Relaxed structures from a DFT study of Ni(CO)3 adsorbed on Ni-terminated δ-Ni2Si(100) (axes b < a < c)

They can include metastable forms and reference structures, such as a clean host or a free molecule. Learned potentials proposed many of the starting structures, and made any amorphous part.

A slab (C3Ni49O3Si24), relaxed in rev-vdW-DF2 with the first 32 atoms held:
79
Lattice="10.2355 0 0 -0.551 10.2207 0 0 0 22.5" pbc="T T F"
Ni 0.311 1.679 6
Ni 7.85 4.234 6
Ni 5.154 6.789 6
Ni 2.457 9.344 6
Ni 4.737 0.949 6.646
Ni 2.041 3.504 6.646
Ni 9.58 6.059 6.646
Ni 6.883 8.614 6.646
Si 9.008 0.055 6.872
Si 6.311 2.61 6.872
Si 3.615 5.165 6.872
Si 0.918 7.72 6.872
Si 2.542 1.332 7.232
Si -0.155 3.887 7.232
Si 7.384 6.443 7.232
Si 4.687 8.998 7.232
Ni 8.507 2.226 7.459
Ni 5.81 4.782 7.459
Ni 3.114 7.337 7.459
Ni 0.417 9.892 7.459
Ni 6.777 0.401 8.104
Ni 4.081 2.956 8.104
Ni 1.384 5.511 8.104
Ni 8.923 8.067 8.104
Ni 0.762 2.154 8.508
Ni 8.3 4.709 8.508
Ni 5.604 7.264 8.508
Ni 2.907 9.819 8.508
Ni 9.268 0.329 9.154
Ni 6.571 2.884 9.154
Ni 3.874 5.439 9.154
Ni 1.178 7.994 9.154
Si 5.004 1.208 9.343
Si 2.29 3.759 9.272
Si 9.83 6.346 9.326
Si 7.139 8.89 9.365
Si 3.361 7.608 9.707
Si 8.743 2.475 9.789
Si 6.047 5.022 9.777
Si 0.652 10.121 9.808
Ni 2.777 1.559 9.921
Ni 0.092 4.165 9.908
Ni 7.614 6.689 9.938
Ni 4.921 9.253 9.959
Ni 7.208 0.839 10.536
Ni 9.318 8.527 10.542
Ni 4.549 3.339 10.55
Ni 1.811 6.095 10.65
Ni 5.142 6.825 11.004
Ni 0.353 1.729 11.057
Ni 7.846 4.261 11.071
Ni 2.491 9.227 11.129
Ni 2.014 3.486 11.483
Ni 4.679 0.937 11.586
Ni 9.559 6.045 11.553
Ni 6.841 8.567 11.599
Si 3.592 5.119 11.733
Ni 8.476 2.172 12.239
Si 6.249 2.541 12.21
Si 10.011 3.855 12.204
Si 0.872 7.668 12.24
Ni 0.372 9.88 12.23
Si 2.518 1.316 12.257
Ni 5.764 4.779 12.311
Si 7.364 6.416 12.273
Si 4.646 8.985 12.279
Si 8.365 10.176 12.303
Ni 3.171 7.256 12.634
Ni 6.719 0.367 12.887
Ni 8.899 8.009 12.902
Ni 4.04 2.964 12.968
Ni 1.242 5.408 12.985
Ni 3.452 5.14 13.997
C 3.691 7.041 14.391
C 4.056 3.356 14.73
C 1.469 5.006 14.721
O 3.981 7.457 15.446
O 1.225 4.782 15.836
O 4.234 3.191 15.871

A slab (C3Ni49O3Si24), relaxed in rev-vdW-DF2 with the first 32 atoms held:
79
Lattice="10.2355 0 0 -0.551 10.2207 0 0 0 22.5" pbc="T T F"
Ni 0.311 1.679 6
Ni 7.85 4.234 6
Ni 5.154 6.789 6
Ni 2.457 9.344 6
Ni 4.737 0.949 6.646
Ni 2.041 3.504 6.646
Ni 9.58 6.059 6.646
Ni 6.883 8.614 6.646
Si 9.008 0.055 6.872
Si 6.311 2.61 6.872
Si 3.615 5.165 6.872
Si 0.918 7.72 6.872
Si 2.542 1.332 7.232
Si -0.155 3.887 7.232
Si 7.384 6.443 7.232
Si 4.687 8.998 7.232
Ni 8.507 2.226 7.459
Ni 5.81 4.782 7.459
Ni 3.114 7.337 7.459
Ni 0.417 9.892 7.459
Ni 6.777 0.401 8.104
Ni 4.081 2.956 8.104
Ni 1.384 5.511 8.104
Ni 8.923 8.067 8.104
Ni 0.762 2.154 8.508
Ni 8.3 4.709 8.508
Ni 5.604 7.264 8.508
Ni 2.907 9.819 8.508
Ni 9.268 0.329 9.154
Ni 6.571 2.884 9.154
Ni 3.874 5.439 9.154
Ni 1.178 7.994 9.154
Si 2.307 3.767 9.336
Si 9.826 6.319 9.269
Si 7.132 8.894 9.337
Si 4.995 1.221 9.358
Si 8.735 2.466 9.795
Si 6.037 5.023 9.795
Si 3.35 7.578 9.778
Si 0.645 10.141 9.778
Ni 2.776 1.584 9.942
Ni 0.085 4.125 9.915
Ni 7.608 6.694 9.915
Ni 4.926 9.245 9.942
Ni 7.192 0.853 10.541
Ni 4.509 3.395 10.541
Ni 1.84 5.917 10.548
Ni 9.304 8.544 10.547
Ni 2.502 9.392 11.021
Ni 0.352 1.684 11.065
Ni 7.885 4.271 11.068
Ni 5.156 6.83 11.065
Ni 9.55 6.028 11.472
Ni 4.716 0.926 11.594
Ni 2.011 3.504 11.579
Ni 6.885 8.584 11.58
Si 0.882 7.682 11.796
Ni 8.481 2.198 12.235
Si -0.169 3.861 12.241
Ni 5.784 4.754 12.235
Si 3.549 5.111 12.231
Si 7.359 6.427 12.242
Si 8.406 10.207 12.23
Si 2.523 1.329 12.274
Si 6.24 2.535 12.295
Ni 3.071 7.342 12.303
Si 4.685 8.978 12.274
Ni 0.424 9.851 12.302
Ni 6.756 0.358 12.899
Ni 4.039 2.933 12.899
Ni 1.315 5.515 12.946
Ni 8.932 8 12.947
Ni 0.86 7.658 14.113
C 1.198 5.8 14.757
C 9.236 7.916 14.76
C 1.832 8.663 15.229
O 1.273 5.357 15.833
O 8.784 7.986 15.833
O 2.493 9.35 15.869

A slab (C3Ni49O3Si24), relaxed in rev-vdW-DF2 with the first 32 atoms held:
79
Lattice="10.2355 0 0 -0.551 10.2207 0 0 0 22.5" pbc="T T F"
Ni 0.311 1.679 6
Ni 7.85 4.234 6
Ni 5.154 6.789 6
Ni 2.457 9.344 6
Ni 4.737 0.949 6.646
Ni 2.041 3.504 6.646
Ni 9.58 6.059 6.646
Ni 6.883 8.614 6.646
Si 9.008 0.055 6.872
Si 6.311 2.61 6.872
Si 3.615 5.165 6.872
Si 0.918 7.72 6.872
Si 2.542 1.332 7.232
Si -0.155 3.887 7.232
Si 7.384 6.443 7.232
Si 4.687 8.998 7.232
Ni 8.507 2.226 7.459
Ni 5.81 4.782 7.459
Ni 3.114 7.337 7.459
Ni 0.417 9.892 7.459
Ni 6.777 0.401 8.104
Ni 4.081 2.956 8.104
Ni 1.384 5.511 8.104
Ni 8.923 8.067 8.104
Ni 0.762 2.154 8.508
Ni 8.3 4.709 8.508
Ni 5.604 7.264 8.508
Ni 2.907 9.819 8.508
Ni 9.268 0.329 9.154
Ni 6.571 2.884 9.154
Ni 3.874 5.439 9.154
Ni 1.178 7.994 9.154
Si 5.005 1.215 9.344
Si 2.286 3.763 9.283
Si 9.831 6.34 9.343
Si 7.145 8.891 9.376
Si 6.063 5.049 9.718
Si 3.367 7.604 9.718
Si 8.728 2.482 9.804
Si 0.66 10.127 9.804
Ni 2.792 1.579 9.923
Ni 0.078 4.15 9.923
Ni 7.623 6.691 9.954
Ni 4.923 9.25 9.955
Ni 7.205 0.83 10.536
Ni 9.328 8.517 10.536
Ni 4.631 3.404 10.582
Ni 1.802 6.085 10.581
Ni 0.332 1.7 11.046
Ni 5.144 6.779 11.017
Ni 7.736 4.27 11.117
Ni 2.5 9.232 11.117
Ni 1.985 3.446 11.499
Ni 4.687 0.939 11.583
Ni 9.573 6.008 11.582
Ni 6.828 8.556 11.609
Si 3.554 5.101 11.726
Si 2.508 1.277 12.249
Ni 8.466 2.179 12.222
Si 6.227 2.562 12.242
Si -0.208 3.851 12.249
Si 0.875 7.634 12.241
Ni 0.372 9.849 12.222
Si 7.382 6.405 12.281
Si 4.65 8.993 12.282
Si 8.366 10.18 12.304
Ni 5.737 4.818 12.607
Ni 3.154 7.265 12.607
Ni 6.718 0.378 12.891
Ni 3.956 2.949 12.902
Ni 1.383 5.388 12.901
Ni 8.904 8.006 12.891
Ni 3.708 5.262 14.013
C 5.597 5.043 14.462
C 3.374 7.132 14.465
C 2.772 4.258 15.143
O 6.22 4.99 15.449
O 3.276 7.752 15.45
O 2.164 3.608 15.875

A slab (C3Ni49O3Si24), relaxed in rev-vdW-DF2 with the first 32 atoms held:
79
Lattice="10.2355 0 0 -0.551 10.2207 0 0 0 22.5" pbc="T T F"
Ni 0.311 1.679 6
Ni 7.85 4.234 6
Ni 5.154 6.789 6
Ni 2.457 9.344 6
Ni 4.737 0.949 6.646
Ni 2.041 3.504 6.646
Ni 9.58 6.059 6.646
Ni 6.883 8.614 6.646
Si 9.008 0.055 6.872
Si 6.311 2.61 6.872
Si 3.615 5.165 6.872
Si 0.918 7.72 6.872
Si 2.542 1.332 7.232
Si -0.155 3.887 7.232
Si 7.384 6.443 7.232
Si 4.687 8.998 7.232
Ni 8.507 2.226 7.459
Ni 5.81 4.782 7.459
Ni 3.114 7.337 7.459
Ni 0.417 9.892 7.459
Ni 6.777 0.401 8.104
Ni 4.081 2.956 8.104
Ni 1.384 5.511 8.104
Ni 8.923 8.067 8.104
Ni 0.762 2.154 8.508
Ni 8.3 4.709 8.508
Ni 5.604 7.264 8.508
Ni 2.907 9.819 8.508
Ni 9.268 0.329 9.154
Ni 6.571 2.884 9.154
Ni 3.874 5.439 9.154
Ni 1.178 7.994 9.154
Si 2.308 3.763 9.342
Si 9.829 6.314 9.271
Si 7.134 8.901 9.327
Si 4.994 1.225 9.365
Si 0.665 10.163 9.707
Si 8.742 2.456 9.809
Si 6.046 5.03 9.789
Si 3.351 7.577 9.777
Ni 0.08 4.114 9.921
Ni 7.631 6.72 9.908
Ni 4.918 9.245 9.938
Ni 2.775 1.587 9.959
Ni 7.173 0.861 10.542
Ni 4.512 3.394 10.536
Ni 1.853 5.894 10.55
Ni 9.35 8.65 10.65
Ni 2.446 9.38 11.003
Ni 0.345 1.562 11.129
Ni 7.892 4.283 11.058
Ni 5.15 6.816 11.071
Ni 9.553 6.041 11.482
Ni 4.695 0.901 11.599
Ni 1.983 3.492 11.586
Ni 6.864 8.6 11.554
Si 0.895 7.674 11.733
Si 8.963 0.003 12.241
Ni 8.463 2.214 12.23
Ni 5.779 4.727 12.239
Si 3.552 5.097 12.21
Si 7.315 6.411 12.205
Si 2.501 1.321 12.279
Si 6.22 2.511 12.302
Si -0.178 3.871 12.257
Ni 3.068 7.335 12.311
Si 4.668 8.971 12.273
Ni 0.476 9.811 12.634
Ni 6.754 0.344 12.902
Ni 4.023 2.922 12.887
Ni 1.343 5.52 12.968
Ni 8.783 7.963 12.985
Ni 0.759 7.697 13.997
C 1.007 9.596 14.388
C 1.363 5.911 14.73
C 9.016 7.562 14.721
O 1.309 10.011 15.44
O 8.772 7.34 15.837
O 1.542 5.747 15.871
